Relaxed structures from a DFT study of the reaction Ga(CH3)3(g) → Ga(CH3)2* + CH3* (dissociative adsorption) at two bonded surface atoms (bare Si and bare Si) on otherwise H-covered Si(110)

They can include metastable forms and reference structures, such as a clean host or a free molecule. Learned potentials proposed many of the starting structures, and made any amorphous part.

A slab (C3GaH31Si60), relaxed in r2SCAN+rVV10 with the first 24 atoms held:
95
Lattice="11.5311 0 0 0 10.8716 0 0 0 25" pbc="T T F"
H 0 0.499 6
H 3.844 0.499 6
H 7.687 0.499 6
H 1.922 3.578 6
H 5.766 3.578 6
H 9.609 3.578 6
H 0 5.934 6
H 3.844 5.934 6
H 7.687 5.934 6
H 1.922 9.014 6
H 5.766 9.014 6
H 9.609 9.014 6
Si 0 1.359 7.217
Si 3.844 1.359 7.217
Si 7.687 1.359 7.217
Si 1.922 2.718 7.217
Si 5.766 2.718 7.217
Si 9.609 2.718 7.217
Si 0 6.795 7.217
Si 3.844 6.795 7.217
Si 7.687 6.795 7.217
Si 1.922 8.154 7.217
Si 5.766 8.154 7.217
Si 9.609 8.154 7.217
Si 7.686 0.005 9.129
Si 1.924 4.08 9.124
Si 5.767 4.073 9.138
Si 9.61 4.077 9.128
Si 0 5.434 9.128
Si 3.848 5.434 9.128
Si 7.688 5.433 9.13
Si 1.919 9.514 9.13
Si 5.771 9.513 9.13
Si 9.604 9.513 9.132
Si 3.845 10.865 9.129
Si 11.528 10.87 9.13
Si 3.852 1.376 11.044
Si 7.686 1.362 11.047
Si 11.525 1.363 11.045
Si 1.918 2.72 11.042
Si 9.605 2.725 11.049
Si 3.85 6.796 11.043
Si 11.527 6.8 11.041
Si 5.775 8.147 11.042
Si 1.924 8.15 11.045
Si 5.773 2.735 11.08
Si 7.687 6.779 11.057
Si 9.605 8.153 11.053
Si 1.91 4.121 12.927
Si -0.001 0.005 12.964
Si 7.7 0.017 12.969
Si 5.74 4.054 13.038
Si 9.602 4.072 12.977
Si 3.848 5.449 12.966
Si 7.673 5.426 12.991
Si 11.505 5.455 12.966
Si 1.903 9.504 12.968
Si 5.805 9.496 12.964
Si 9.608 9.512 12.974
Si 3.859 10.809 12.952
Si 3.99 1.683 14.467
Si 1.942 2.733 14.83
Si 0.022 1.372 14.872
Si 7.653 1.393 14.864
Si 9.612 2.699 14.885
Si 3.837 6.81 14.877
Si 7.685 6.796 14.9
Si 11.527 6.81 14.887
Si 5.765 8.142 14.885
Si 9.603 8.149 14.89
Si 1.919 8.151 14.883
Si 5.827 2.875 15.131
H 2.049 3.591 16.046
H 0.067 0.511 16.092
H 7.688 0.488 16.053
H 9.631 3.589 16.084
H 0.003 5.922 16.09
H 3.827 5.927 16.076
H 7.689 5.925 16.114
H 1.926 9.047 16.08
H 5.754 9.041 16.079
H 9.604 9.029 16.097
H 5.157 0.459 17.128
H 3.583 1.273 17.317
C 4.598 1.189 17.719
Ga 5.493 2.983 17.772
H 7.99 2.205 17.941
H 3.384 4.511 17.908
H 7.883 3.972 18.035
H 4.853 5.462 18.195
C 7.398 3.038 18.323
C 4.374 4.496 18.367
H 4.506 0.78 18.731
H 7.418 2.982 19.417
H 4.23 4.391 19.448

A slab (C3GaH31Si60), relaxed in r2SCAN+rVV10 with the first 24 atoms held:
95
Lattice="11.5311 0 0 0 10.8716 0 0 0 25" pbc="T T F"
H 0 0.499 6
H 3.844 0.499 6
H 7.687 0.499 6
H 1.922 3.578 6
H 5.766 3.578 6
H 9.609 3.578 6
H 0 5.934 6
H 3.844 5.934 6
H 7.687 5.934 6
H 1.922 9.014 6
H 5.766 9.014 6
H 9.609 9.014 6
Si 0 1.359 7.217
Si 3.844 1.359 7.217
Si 7.687 1.359 7.217
Si 1.922 2.718 7.217
Si 5.766 2.718 7.217
Si 9.609 2.718 7.217
Si 0 6.795 7.217
Si 3.844 6.795 7.217
Si 7.687 6.795 7.217
Si 1.922 8.154 7.217
Si 5.766 8.154 7.217
Si 9.609 8.154 7.217
Si 7.684 0.004 9.128
Si 1.925 4.083 9.119
Si 5.767 4.074 9.142
Si 9.61 4.079 9.13
Si 0.001 5.438 9.13
Si 3.849 5.436 9.13
Si 7.687 5.433 9.128
Si 1.92 9.512 9.131
Si 5.77 9.511 9.131
Si 9.601 9.511 9.132
Si 3.845 10.863 9.126
Si 11.527 10.868 9.129
Si 3.853 1.371 11.036
Si 7.684 1.362 11.044
Si 11.528 1.364 11.04
Si 1.921 2.719 11.029
Si 9.606 2.723 11.05
Si 3.854 6.795 11.049
Si 11.529 6.808 11.042
Si 5.773 8.151 11.049
Si 5.769 2.732 11.086
Si 7.68 6.773 11.057
Si 1.931 8.156 11.053
Si 9.6 8.152 11.055
Si 1.905 4.12 12.909
Si 0.005 0.01 12.959
Si 7.696 0.021 12.967
Si 9.601 4.072 12.977
Si 3.845 5.442 12.973
Si 7.663 5.412 12.987
Si 11.503 5.457 12.961
Si 1.917 9.52 12.974
Si 5.802 9.495 12.978
Si 9.61 9.523 12.968
Si 3.872 10.84 12.965
Si 5.725 4.028 13.066
Si 4.009 1.723 14.49
Si 1.942 2.75 14.821
Si 0.032 1.375 14.867
Si 7.669 1.385 14.87
Si 9.621 2.699 14.885
Si 3.833 6.801 14.888
Si 7.701 6.793 14.882
Si 11.528 6.814 14.879
Si 5.771 8.127 14.899
Si 1.922 8.153 14.882
Si 9.607 8.156 14.875
Si 5.854 2.876 15.213
H 7.743 0.45 16.03
H 1.996 3.655 16
H 0.077 0.514 16.085
H 9.629 3.583 16.091
H 0 5.933 16.086
H 3.799 5.914 16.089
H 7.752 5.906 16.076
H 1.924 9.04 16.086
H 5.762 9.025 16.094
H 9.601 9.024 16.091
H 5.699 6.112 17.554
H 3.392 2.111 17.793
Ga 5.616 3.507 17.835
H 7.939 2.274 17.959
H 3.028 3.837 17.956
H 6.619 1.098 18.109
C 3.729 3.05 18.239
C 6.139 5.375 18.228
H 7.221 5.515 18.235
C 6.937 2.111 18.36
H 5.768 5.598 19.234
H 3.667 2.933 19.326
H 7.004 2.18 19.451

A slab (C3GaH31Si60), relaxed in r2SCAN+rVV10 with the first 24 atoms held:
95
Lattice="11.5311 0 0 0 10.8716 0 0 0 25" pbc="T T F"
H 0 0.499 6
H 3.844 0.499 6
H 7.687 0.499 6
H 1.922 3.578 6
H 5.766 3.578 6
H 9.609 3.578 6
H 0 5.934 6
H 3.844 5.934 6
H 7.687 5.934 6
H 1.922 9.014 6
H 5.766 9.014 6
H 9.609 9.014 6
Si 0 1.359 7.217
Si 3.844 1.359 7.217
Si 7.687 1.359 7.217
Si 1.922 2.718 7.217
Si 5.766 2.718 7.217
Si 9.609 2.718 7.217
Si 0 6.795 7.217
Si 3.844 6.795 7.217
Si 7.687 6.795 7.217
Si 1.922 8.154 7.217
Si 5.766 8.154 7.217
Si 9.609 8.154 7.217
Si 3.842 0.003 9.142
Si 1.925 4.073 9.127
Si 5.764 4.085 9.126
Si 9.614 4.081 9.129
Si 0.008 5.438 9.133
Si 3.839 5.437 9.131
Si 7.689 5.436 9.131
Si 1.922 9.514 9.13
Si 5.76 9.513 9.128
Si 9.609 9.511 9.13
Si 0 10.869 9.129
Si 7.685 10.866 9.12
Si 0.005 1.354 11.047
Si 7.69 1.359 11.031
Si 1.926 2.716 11.044
Si 5.756 2.705 11.036
Si 9.615 2.713 11.041
Si 3.835 6.797 11.05
Si 9.61 8.141 11.042
Si 5.755 8.153 11.045
Si 3.84 1.345 11.086
Si 0.008 6.796 11.057
Si 7.678 6.792 11.051
Si 1.929 8.174 11.061
Si 7.704 10.83 12.911
Si 0.008 0.005 12.974
Si 1.912 4.057 12.967
Si 5.739 4.108 12.964
Si 9.605 4.066 12.961
Si -0.001 5.427 12.971
Si 7.694 5.426 12.971
Si 3.809 5.453 12.98
Si 1.945 9.536 12.992
Si 5.764 9.507 12.965
Si 9.636 9.492 12.961
Si 3.882 0.049 13.066
Si 5.597 2.358 14.494
Si 7.662 1.326 14.826
Si 11.516 1.377 14.881
Si 1.938 2.69 14.869
Si 9.573 2.7 14.87
Si 0.006 6.796 14.88
Si 3.846 6.822 14.9
Si 7.691 6.793 14.877
Si 5.783 8.147 14.875
Si 9.614 8.135 14.879
Si 1.916 8.157 14.892
Si 3.752 1.2 15.211
H 7.602 0.42 16.005
H 1.869 3.625 16.03
H 11.501 0.482 16.077
H 9.532 3.561 16.088
H 0.008 5.926 16.095
H 3.859 5.925 16.096
H 7.684 5.909 16.083
H 1.874 9.038 16.094
H 5.827 9.044 16.065
H 9.606 9.016 16.086
H 5.756 2.601 17.705
Ga 3.975 0.697 17.869
H 6.571 1.04 17.917
H 1.441 1.422 17.866
H 4.666 9.042 17.903
H 2.909 9.204 18.059
C 5.699 1.628 18.203
H 2.481 2.826 18.176
C 2.36 1.757 18.35
C 3.867 9.65 18.328
H 5.767 1.814 19.28
H 2.232 1.606 19.428
H 3.958 9.588 19.418
